Relaxed surfaces of KCa2Ta3O10 (P21/m)

Miller indices refer to the conventional cell with roughly a = 7.7 Å, b = 7.7 Å, c = 15.1 Å, beta = 97.0°. A slab's termination, or an adsorbate's site, needn't be the most stable one. Unless it was free, the lattice is the bulk crystal's, which may come from another functional.

A (001) slab with Ca4Ta6O20 beyond the crystal's formula (Ca32K14O160Ta48), relaxed in r2SCAN:
254
Lattice="7.7173 0 0 0 15.3887 0 0 0 45.1486" pbc="T T F"
K 2.015 1.924 7.915
K 1.929 9.618 8.062
K 5.691 9.618 8.401
O 0.224 0.304 9.025
O 0.224 3.544 9.025
O 3.533 3.89 9
O 3.664 7.825 9.044
O 3.664 11.411 9.044
O 3.533 15.346 8.999
O 0.077 8.074 9.082
O 0.077 11.162 9.082
Ta 7.705 0.046 10.733
Ta 7.705 3.801 10.733
Ta 3.775 3.86 10.729
Ta 3.775 15.377 10.729
Ta 3.778 7.686 10.806
Ta 7.689 7.729 10.813
Ta 7.689 11.508 10.813
Ta 3.778 11.55 10.806
O 5.742 3.868 11.015
O 0.041 5.773 10.973
O 0.041 13.464 10.972
O 5.742 15.368 11.015
O 3.784 1.924 11.086
O 5.738 7.697 11.065
O 5.738 11.54 11.065
O 3.808 9.618 11.179
O 1.881 0.03 11.45
O 1.881 3.818 11.45
O 3.751 5.773 11.352
O 1.878 11.5 11.45
O 3.751 13.464 11.352
O 7.682 1.924 11.465
O 1.878 7.736 11.45
O 7.669 9.618 11.532
Ca 5.704 5.741 12.731
Ca 5.704 13.495 12.731
Ca 5.753 1.924 12.76
Ca 1.675 5.752 12.823
Ca 1.675 13.485 12.823
Ca 2.062 1.924 12.868
Ca 2.061 9.618 12.92
Ca 5.769 9.618 12.883
O 4.089 0.279 13.187
O 4.089 3.569 13.187
O 7.392 4.204 13.222
O 7.395 7.323 13.205
O 4.066 7.945 13.174
O 4.065 11.292 13.174
O 7.395 11.913 13.205
O 7.392 15.032 13.222
O 0.369 1.924 14.635
O 0.345 9.618 14.62
O 1.932 4.313 14.805
O 1.926 7.236 14.794
O 1.926 12 14.794
O 1.932 14.923 14.805
O 4.402 5.768 14.867
O 4.403 13.469 14.867
Ta 3.856 0.005 15.079
Ta 7.706 0.01 15.088
Ta 3.856 3.843 15.079
Ta 7.706 3.838 15.088
Ta 3.858 7.688 15.078
Ta 7.711 7.691 15.083
Ta 3.859 11.549 15.078
Ta 7.711 11.546 15.083
O 3.329 1.924 15.314
O 3.331 9.618 15.29
O 5.789 0.447 15.414
O 5.789 3.401 15.414
O 5.783 8.154 15.376
O 5.783 11.082 15.376
O 7.387 5.772 15.574
O 7.387 13.464 15.574
O 0.313 0.361 16.987
O 0.313 3.486 16.987
O 3.645 4.134 16.994
O 3.64 7.402 16.984
O 0.301 8.064 16.972
O 0.301 11.172 16.972
O 3.64 11.834 16.984
O 3.645 15.103 16.994
Ca 1.919 5.759 17.224
Ca 5.617 5.76 17.23
Ca 1.919 13.477 17.224
Ca 5.617 13.477 17.23
Ca 6.021 1.924 17.342
Ca 6.025 9.618 17.326
Ca 2.019 1.924 17.392
Ca 2.015 9.618 17.38
O 5.827 3.919 18.72
O 0.085 5.771 18.657
O 5.825 7.621 18.707
O 3.996 9.618 18.744
O 5.825 11.616 18.708
O 0.085 13.466 18.657
O 5.827 15.317 18.72
O 3.996 1.924 18.764
O 1.973 0.082 19.105
O 1.973 3.766 19.105
O 3.855 5.771 19.089
O 1.97 7.779 19.092
O 1.97 11.457 19.092
O 3.854 13.465 19.089
O 7.609 1.924 19.22
O 7.604 9.618 19.21
Ta 0.023 3.887 19.341
Ta 0.02 7.656 19.335
Ta 0.02 11.58 19.335
Ta 0.023 15.349 19.341
Ta 3.927 0.012 19.366
Ta 3.927 3.836 19.366
Ta 3.925 7.708 19.356
Ta 3.925 11.528 19.356
O 4.06 0.045 21.136
O 4.06 3.802 21.135
O 7.632 4.155 21.089
O 7.629 7.391 21.083
O 4.059 7.75 21.124
O 4.059 11.487 21.125
O 7.63 11.845 21.084
O 7.633 15.081 21.09
K 1.97 5.772 22.09
K 1.97 13.464 22.093
K 5.838 5.772 22.378
K 5.839 13.464 22.38
K 0.042 1.922 22.77
K 0.041 9.619 22.768
K 3.91 1.922 23.059
K 3.91 9.619 23.056
O 1.82 3.892 24.013
O 1.82 7.649 24.013
O 1.821 11.596 24.024
O 1.821 15.333 24.024
O 5.968 0.304 24.066
O 5.965 3.539 24.059
O 5.965 8.002 24.059
O 5.967 11.238 24.065
Ta 5.86 0.038 25.814
Ta 5.857 3.808 25.808
Ta 1.953 3.858 25.783
Ta 1.953 7.683 25.782
Ta 5.857 7.734 25.807
Ta 5.86 11.503 25.813
Ta 1.955 11.555 25.793
Ta 1.955 15.375 25.793
O 5.989 5.771 25.929
O 5.993 13.465 25.938
O 3.907 3.929 26.044
O 3.907 7.612 26.043
O 2.025 1.923 26.059
O 2.026 9.618 26.06
O 3.91 11.626 26.057
O 3.91 15.304 26.056
O 0.055 0.074 26.442
O 0.053 3.775 26.429
O 1.884 5.771 26.384
O 0.053 7.766 26.428
O 0.055 11.467 26.441
O 1.884 13.465 26.404
O 5.795 1.924 26.492
O 5.795 9.618 26.492
Ca 3.861 5.771 27.757
Ca 7.576 5.771 27.806
Ca 3.865 13.465 27.768
Ca 7.572 13.465 27.823
Ca 0.263 1.935 27.919
Ca 3.961 1.935 27.924
Ca 0.263 9.606 27.919
Ca 3.96 9.606 27.924
O 2.24 0.292 28.165
O 2.235 3.561 28.154
O 5.567 4.208 28.161
O 5.567 7.333 28.161
O 2.235 7.98 28.154
O 2.24 11.249 28.165
O 5.579 11.911 28.176
O 5.579 15.019 28.177
O 6.211 1.922 29.574
O 6.211 9.619 29.574
O 0.091 4.294 29.735
O 0.091 7.248 29.735
O 2.551 5.771 29.835
O 0.097 12.001 29.772
O 0.097 14.929 29.772
O 2.549 13.465 29.858
Ta 2.021 0.007 30.071
Ta 5.886 0.004 30.066
Ta 2.024 3.852 30.07
Ta 5.891 3.857 30.061
Ta 2.024 7.689 30.07
Ta 5.891 7.685 30.061
Ta 2.021 11.534 30.071
Ta 5.886 11.537 30.066
O 1.478 1.927 30.282
O 3.948 3.381 30.343
O 3.948 8.16 30.343
O 1.477 9.615 30.282
O 3.954 0.458 30.355
O 3.954 11.083 30.354
O 5.511 5.771 30.513
O 5.535 13.465 30.529
O 6.202 0.371 31.944
O 6.205 3.49 31.927
O 6.205 8.051 31.927
O 6.202 11.17 31.944
O 1.791 4.126 31.962
O 1.791 7.416 31.962
O 1.815 11.791 31.975
O 1.814 15.138 31.975
Ca 3.819 13.465 32.228
Ca 4.205 1.943 32.326
Ca 3.818 5.771 32.281
Ca 4.205 9.598 32.326
Ca 0.111 13.465 32.265
Ca 0.176 1.953 32.417
Ca 0.127 5.771 32.388
Ca 0.176 9.588 32.417
O 5.929 13.465 33.616
O 3.999 3.877 33.699
O 5.916 5.771 33.684
O 3.999 7.665 33.699
O 4.002 11.583 33.699
O 4.002 15.347 33.698
O 2.129 1.922 33.796
O 2.129 9.619 33.797
O 2.072 13.465 33.969
O 0.138 3.826 34.133
O 2.096 5.771 34.063
O 0.138 7.715 34.134
O 0.142 11.543 34.084
O 0.142 15.387 34.084
O 5.839 1.922 34.176
O 5.839 9.62 34.176
Ta 2.102 0.008 34.343
Ta 2.102 11.533 34.343
Ta 5.908 11.575 34.336
Ta 5.908 15.355 34.336
Ta 2.105 3.835 34.42
Ta 5.892 3.893 34.415
Ta 5.892 7.648 34.415
Ta 2.105 7.706 34.42
O 2.347 3.804 36.149
O 5.656 4.151 36.124
O 5.656 7.39 36.124
O 2.347 7.737 36.149
O 2.216 11.672 36.105
O 5.803 11.921 36.066
O 5.803 15.009 36.066
O 2.216 15.258 36.105
K 0.189 13.465 36.747
K 3.951 13.465 37.087
K 3.865 5.77 37.233
